Monoclinic Te4SbAs3I4 from first principles

This crystal was derived from TeAsI (P21/m; itself a constructed crystal) by replacing 25% of the As by Sb in an ordered pattern.

r2SCAN+D3(BJ): meta-GGA DFT (our DFT code), gave the structure
HSE06+D3(BJ): hybrid DFT (our DFT code), relaxed for itself
rVV10: plane-wave DFT (our DFT code), relaxed for itself

Computing times, on virtual CPUs of a shared AMD EPYC server
Method | k-points | One run
r2SCAN+D3(BJ) (our DFT code) | 4×4×4 | 87 s on 2 CPUs
rVV10 (our DFT code) | 4×4×4 | 1.8 min on 1 CPU
DD-PBE0 (VASP) | 2×2×2 | not given
HSE06+D3(BJ) (our DFT code) | 2×2×2 | 88 s on 1 CPU
One run is the wall time to compute the 12-atom cell from scratch, at fixed geometry with those k-points, plus any analysis of its bands, orbitals and charges, which differs between methods. One run of DD-PBE0 (VASP) leaves out the run for its permittivity. Semilocal runs correct the energies, forces and stresses of HSE06+D3(BJ) (our DFT code) for a coarse k-mesh, and a single run's time leaves them out.

Spin-orbit coupling is left out of the properties listed below, though the crystal holds I, Sb and Te. The formation energy's elemental references include the I2 molecule. HSE06+D3(BJ) (our DFT code): In tests on layered crystals, this functional made a layer's own lattice about 1% too small, and put the layers about 3% too close. The HSE06+D3(BJ) k-mesh is coarse, which can put its gap about 0.05 eV off.

Property | r2SCAN+D3(BJ) | HSE06+D3(BJ) | rVV10
Band gap (eV) | 0.96 | 1.16 | 0.79
Formation energy (eV/atom) | −0.272 | −0.290 | −0.325
Volume per atom (Å³) | 34.26 | 31.49 | 34.92
Bulk modulus (GPa) | n/a | n/a | 23
Harmonic-mean electron mass (m_e) | 0.270 | 0.230 | n/a

In r2SCAN+D3(BJ) the gap is nearly direct in this ordered cell; the valence edge is mainly Te p and I p.

At 0 K, r2SCAN+D3(BJ) finds no imaginary vibration at the zone centre.

data_Te4SbAs3I4
_symmetry_space_group_name_H-M 'Cm'
_symmetry_Int_Tables_number 8
_cell_length_a 13.809
_cell_length_b 8.227
_cell_length_c 9.866
_cell_angle_alpha 90
_cell_angle_beta 132.81
_cell_angle_gamma 90
loop_
_atom_site_label
_atom_site_fract_x
_atom_site_fract_y
_atom_site_fract_z
Sb1 0.5023 0 0.248
As1 0.9729 0 0.2129
As2 0.2663 0.2442 0.779
Te1 0.446 0 0.8995
Te2 0.9496 0 0.9193
Te3 0.2907 0.2592 0.0746
I1 0.5362 0 0.5929
I2 0.0467 0 0.6126
I3 0.216 0.2464 0.4038